Relaxed point defects in C7Ta3Sc4 (R-3m)

Each is one defect in a periodic cell, named by the atoms that it adds and removes. Nearby atoms may have rearranged, and its site needn't be the most stable one. Unless it was free, the lattice is the bulk crystal's, which may come from another functional.

O in place of one C atom (C48OSc28Ta21), relaxed in r2SCAN:
98
Lattice="6.4005 5.543 0 -8.0007 2.7715 0 -16.0013 -12.9337 18.6853" pbc="T T T"
O 0 0 0
C -4.826 2.761 0.005
C -1.578 2.756 0.005
C -3.198 5.573 0.006
Sc 0.002 1.841 1.34
Sc -6.405 1.85 1.339
Sc 1.601 4.619 1.345
Sc 4.805 4.623 1.341
Sc -3.205 1.849 1.36
Sc -4.796 4.624 1.36
Sc -1.597 4.613 1.36
C -8 0.934 2.791
C -4.796 0.924 2.806
C -1.591 0.92 2.79
C -6.407 3.691 2.791
C -3.199 3.696 2.807
C 0 3.698 2.807
C 3.2 3.693 2.807
Ta -9.605 0.004 4.027
Ta -6.397 -0.002 4.022
Ta -3.203 -0.001 4.022
Ta -7.999 2.772 4.021
Ta -4.799 2.767 4.026
Ta -1.595 2.775 4.027
Ta 1.601 2.776 4.021
C -11.2 -0.924 5.276
C -7.999 -0.924 5.276
C -4.8 -0.924 5.276
C -1.598 -0.925 5.278
C -6.399 1.85 5.277
C -3.199 1.847 5.276
C -0.001 1.847 5.278
Sc -12.801 -1.847 6.683
Sc -9.601 -1.847 6.686
Sc -6.399 -1.848 6.686
Sc -3.199 -1.846 6.686
Sc -7.999 0.924 6.684
Sc -4.801 0.924 6.686
Sc -1.6 0.924 6.683
C -14.4 -2.771 8.104
C -11.2 -2.772 8.104
C -8 -2.771 8.104
C -4.8 -2.771 8.103
C -9.601 0.001 8.104
C -6.4 0.001 8.103
C -3.2 0 8.103
Ta -8.001 -6.467 9.343
Ta -12.802 -3.695 9.341
Ta -9.601 -3.695 9.343
Ta -6.401 -3.696 9.342
Ta -11.201 -0.923 9.343
Ta -8 -0.924 9.343
Ta -4.8 -0.924 9.344
C -14.401 -4.62 10.582
C -11.201 -4.62 10.582
C -8.001 -4.62 10.582
C -12.801 -1.848 10.582
C -9.601 -1.848 10.581
C -6.401 -1.848 10.581
C -3.201 -1.848 10.581
Sc -16.002 -5.543 12.002
Sc -12.801 -5.543 12
Sc -9.602 -5.543 12.002
Sc -14.402 -2.773 12
Sc -11.202 -2.771 12
Sc -8.001 -2.772 11.999
Sc -4.801 -2.773 12.002
C -17.6 -6.466 13.407
C -14.402 -6.466 13.409
C -11.203 -6.469 13.408
C -16.003 -3.694 13.407
C -12.802 -3.696 13.41
C -9.603 -3.695 13.409
C -6.401 -3.695 13.409
Ta -19.203 -7.395 14.664
Ta -16.007 -7.394 14.658
Ta -12.802 -7.386 14.659
Ta -9.602 -7.391 14.665
Ta -14.398 -4.619 14.664
Ta -11.205 -4.617 14.664
Ta -7.996 -4.623 14.658
C -20.802 -8.313 15.878
C -17.601 -8.317 15.879
C -14.403 -8.315 15.878
C -11.195 -8.311 15.894
C -9.601 -5.553 15.895
C -16.011 -5.54 15.895
C -12.805 -5.544 15.879
Sc -22.407 -9.242 17.345
Sc -19.202 -9.239 17.34
Sc -16.005 -9.232 17.325
Sc -12.806 -9.243 17.325
Sc -17.603 -6.461 17.346
Sc -14.396 -6.469 17.325
Sc -11.196 -6.469 17.347
C -14.403 -10.192 18.679
C -16.024 -7.376 18.681
C -12.776 -7.38 18.68
